Relaxed structures from a DFT study of CH3C(C)CC(CH3)CHO adsorbed on Ru(10-11)

They can include metastable forms and reference structures, such as a clean host or a free molecule. Learned potentials proposed many of the starting structures, and made any amorphous part.

A slab (C7H7ORu56), relaxed in rev-vdW-DF2 with the first 28 atoms held:
71
Lattice="9.7555 0 0 -4.8777 9.4871 0 0 0 25" pbc="T T F"
Ru 3.493 0 6
Ru 8.371 1.355 6
Ru 3.493 2.711 6
Ru -1.385 4.066 6
Ru 3.493 5.421 6
Ru -1.385 6.777 6
Ru 3.493 8.132 6
Ru 0.866 0 6.343
Ru 5.743 1.355 6.343
Ru 0.866 2.711 6.343
Ru 5.744 4.066 6.343
Ru 0.866 5.421 6.343
Ru 5.744 6.777 6.343
Ru 0.866 8.132 6.343
Ru 7.241 0 8.058
Ru 2.363 1.355 8.058
Ru 7.241 2.711 8.058
Ru 2.363 4.066 8.058
Ru -2.515 5.421 8.058
Ru 2.363 6.777 8.058
Ru -2.515 8.132 8.058
Ru 4.614 0 8.401
Ru -0.264 1.355 8.401
Ru 4.614 2.711 8.401
Ru -0.264 4.066 8.401
Ru 4.614 5.421 8.401
Ru -0.264 6.777 8.401
Ru 4.614 8.132 8.401
Ru 6.123 4.082 10.14
Ru 6.122 6.788 10.114
Ru 1.214 0.013 10.154
Ru 6.115 1.35 10.151
Ru 1.214 2.727 10.155
Ru 1.216 5.414 10.151
Ru 1.22 8.134 10.161
Ru 3.483 1.356 10.475
Ru 8.335 2.704 10.477
Ru 3.474 4.065 10.453
Ru -1.38 5.443 10.453
Ru 3.456 6.766 10.482
Ru -1.404 8.141 10.488
Ru 3.471 9.48 10.481
Ru 0.153 1.343 12.136
Ru 0.147 6.763 12.149
Ru 4.998 8.135 12.127
Ru 0.127 9.468 12.136
Ru 4.99 2.674 12.165
Ru 0.081 4.062 12.187
Ru 4.994 5.474 12.172
Ru 2.354 2.697 12.444
Ru -2.559 6.783 12.412
Ru 2.334 8.118 12.427
Ru -2.533 9.474 12.419
Ru 7.292 1.305 12.547
Ru 2.384 5.413 12.504
Ru 7.169 4.141 12.586
C 3.932 4.139 13.326
O -1.062 3.629 13.918
C 6.054 3.111 14.025
C 8.348 2.333 14.265
C 4.644 3.328 14.301
C 6.96 2.094 14.587
H -0.619 1.783 14.796
H 5.721 0.513 15.43
H 3.896 1.615 15.44
H 2.849 3.056 15.449
C 3.894 2.713 15.463
C 6.628 1.086 15.662
H 7.453 0.366 15.763
H 4.349 3.035 16.414
H 6.491 1.584 16.638

A slab (C7H7ORu56), relaxed in rev-vdW-DF2 with the first 28 atoms held:
71
Lattice="9.7555 0 0 -4.8777 9.4871 0 0 0 25" pbc="T T F"
Ru 3.493 0 6
Ru 8.371 1.355 6
Ru 3.493 2.711 6
Ru -1.385 4.066 6
Ru 3.493 5.421 6
Ru -1.385 6.777 6
Ru 3.493 8.132 6
Ru 0.866 0 6.343
Ru 5.743 1.355 6.343
Ru 0.866 2.711 6.343
Ru 5.744 4.066 6.343
Ru 0.866 5.421 6.343
Ru 5.744 6.777 6.343
Ru 0.866 8.132 6.343
Ru 7.241 0 8.058
Ru 2.363 1.355 8.058
Ru 7.241 2.711 8.058
Ru 2.363 4.066 8.058
Ru -2.515 5.421 8.058
Ru 2.363 6.777 8.058
Ru -2.515 8.132 8.058
Ru 4.614 0 8.401
Ru -0.264 1.355 8.401
Ru 4.614 2.711 8.401
Ru -0.264 4.066 8.401
Ru 4.614 5.421 8.401
Ru -0.264 6.777 8.401
Ru 4.614 8.132 8.401
Ru 1.246 2.713 10.133
Ru 1.221 8.143 10.128
Ru 1.213 0.004 10.152
Ru 6.096 1.369 10.158
Ru 6.116 4.056 10.152
Ru 1.234 5.431 10.17
Ru 6.099 6.792 10.15
Ru -1.371 2.683 10.438
Ru -1.412 5.438 10.445
Ru 8.341 0.008 10.485
Ru 3.466 1.363 10.493
Ru 3.476 4.076 10.478
Ru 3.495 6.759 10.498
Ru -1.398 8.144 10.482
Ru 5.006 0.013 12.139
Ru 0.133 1.37 12.132
Ru 4.979 8.168 12.145
Ru 4.988 2.674 12.19
Ru 0.085 4.097 12.178
Ru 4.997 5.458 12.236
Ru 0.164 6.75 12.186
Ru 2.326 0.016 12.416
Ru 7.244 1.357 12.423
Ru 2.324 8.141 12.41
Ru 2.304 2.67 12.487
Ru 7.25 4.031 12.469
Ru 2.361 5.487 12.499
Ru -2.47 6.853 12.473
C -1.099 5.459 13.32
C 4.345 4.075 13.851
O 2.973 4.071 13.962
C 6.5 5.137 14.028
H 4.823 3.033 14.082
C 5.122 5.186 14.413
C -2.032 5.81 14.393
H 4.912 7.156 15.261
H 3.45 6.144 15.375
C 4.547 6.132 15.429
H -0.773 7.104 15.535
C -1.682 6.501 15.676
H -2.493 7.155 16.025
H 4.84 5.819 16.446
H -1.48 5.755 16.465

A slab (C7H7ORu56), relaxed in rev-vdW-DF2 with the first 28 atoms held:
71
Lattice="9.7555 0 0 -4.8777 9.4871 0 0 0 25" pbc="T T F"
Ru 3.493 0 6
Ru 8.371 1.355 6
Ru 3.493 2.711 6
Ru -1.385 4.066 6
Ru 3.493 5.421 6
Ru -1.385 6.777 6
Ru 3.493 8.132 6
Ru 0.866 0 6.343
Ru 5.743 1.355 6.343
Ru 0.866 2.711 6.343
Ru 5.744 4.066 6.343
Ru 0.866 5.421 6.343
Ru 5.744 6.777 6.343
Ru 0.866 8.132 6.343
Ru 7.241 0 8.058
Ru 2.363 1.355 8.058
Ru 7.241 2.711 8.058
Ru 2.363 4.066 8.058
Ru -2.515 5.421 8.058
Ru 2.363 6.777 8.058
Ru -2.515 8.132 8.058
Ru 4.614 0 8.401
Ru -0.264 1.355 8.401
Ru 4.614 2.711 8.401
Ru -0.264 4.066 8.401
Ru 4.614 5.421 8.401
Ru -0.264 6.777 8.401
Ru 4.614 8.132 8.401
Ru 6.1 1.358 10.148
Ru 1.232 2.728 10.138
Ru 6.1 6.776 10.136
Ru 1.212 8.152 10.142
Ru -3.659 9.484 10.133
Ru 6.086 4.059 10.154
Ru 1.204 5.432 10.151
Ru 8.37 0.012 10.47
Ru 3.472 1.362 10.47
Ru 8.359 2.702 10.491
Ru 3.487 4.077 10.492
Ru -1.412 5.421 10.486
Ru 3.481 6.788 10.492
Ru -1.404 8.138 10.476
Ru 0.111 4.088 12.146
Ru 5.014 5.413 12.144
Ru 0.112 6.787 12.141
Ru 4.999 0.016 12.189
Ru 0.188 1.364 12.238
Ru 5.022 2.701 12.199
Ru 4.986 8.113 12.214
Ru 2.361 2.822 12.437
Ru 7.23 4.057 12.42
Ru 2.331 5.45 12.418
Ru -2.527 6.742 12.423
Ru 7.292 1.38 12.48
Ru 2.322 8.108 12.45
Ru -2.468 9.441 12.457
C 3.691 9.434 13.292
O 4.499 1.391 13.913
C 3.134 1.459 13.929
C 0.964 0.428 14.018
H 2.734 2.549 14.238
C 4.693 9.066 14.273
C 2.287 0.433 14.569
H 3.461 7.704 15.371
H -2.385 7.992 15.534
C 4.413 8.239 15.498
H -0.959 9.052 15.645
H 5.198 7.496 15.691
C -2.058 9.034 15.66
H 4.331 8.891 16.385
H -2.4 9.386 16.648

A slab (C7H7ORu56), relaxed in rev-vdW-DF2 with the first 28 atoms held:
71
Lattice="9.7555 0 0 -4.8777 9.4871 0 0 0 25" pbc="T T F"
Ru 3.493 0 6
Ru 8.371 1.355 6
Ru 3.493 2.711 6
Ru -1.385 4.066 6
Ru 3.493 5.421 6
Ru -1.385 6.777 6
Ru 3.493 8.132 6
Ru 0.866 0 6.343
Ru 5.743 1.355 6.343
Ru 0.866 2.711 6.343
Ru 5.744 4.066 6.343
Ru 0.866 5.421 6.343
Ru 5.744 6.777 6.343
Ru 0.866 8.132 6.343
Ru 7.241 0 8.058
Ru 2.363 1.355 8.058
Ru 7.241 2.711 8.058
Ru 2.363 4.066 8.058
Ru -2.515 5.421 8.058
Ru 2.363 6.777 8.058
Ru -2.515 8.132 8.058
Ru 4.614 0 8.401
Ru -0.264 1.355 8.401
Ru 4.614 2.711 8.401
Ru -0.264 4.066 8.401
Ru 4.614 5.421 8.401
Ru -0.264 6.777 8.401
Ru 4.614 8.132 8.401
Ru 1.241 0.002 10.14
Ru 1.229 2.725 10.122
Ru 1.21 5.432 10.142
Ru 6.103 6.779 10.139
Ru 1.219 8.149 10.138
Ru 6.099 1.368 10.151
Ru 6.079 4.055 10.16
Ru 8.383 0.013 10.469
Ru 3.475 1.372 10.468
Ru 8.361 2.702 10.489
Ru 3.469 4.076 10.5
Ru -1.42 5.41 10.483
Ru 3.487 6.796 10.488
Ru -1.408 8.12 10.46
Ru 0.136 4.087 12.14
Ru 5.008 5.425 12.146
Ru 0.107 6.785 12.134
Ru 0.15 9.475 12.114
Ru 0.227 1.363 12.227
Ru 4.979 2.7 12.209
Ru 4.988 8.121 12.218
Ru 7.217 4.052 12.418
Ru 2.325 5.473 12.41
Ru -2.522 6.735 12.423
Ru 7.266 1.402 12.475
Ru 2.328 2.852 12.49
Ru 2.325 8.107 12.45
Ru -2.411 9.405 12.499
C 8.586 0.006 13.248
C 1.006 0.423 14.02
O 3.614 2.266 13.954
C 3.489 0.918 14.203
C 4.664 9.153 14.277
H 4.426 0.504 14.615
C 2.287 0.23 14.652
H -2.864 7.657 15.306
H 3.194 8.152 15.46
C 4.252 8.444 15.543
C -2.363 8.582 15.63
H 4.835 7.536 15.746
H -1.288 8.367 15.718
H 4.36 9.119 16.409
H -2.74 8.847 16.631
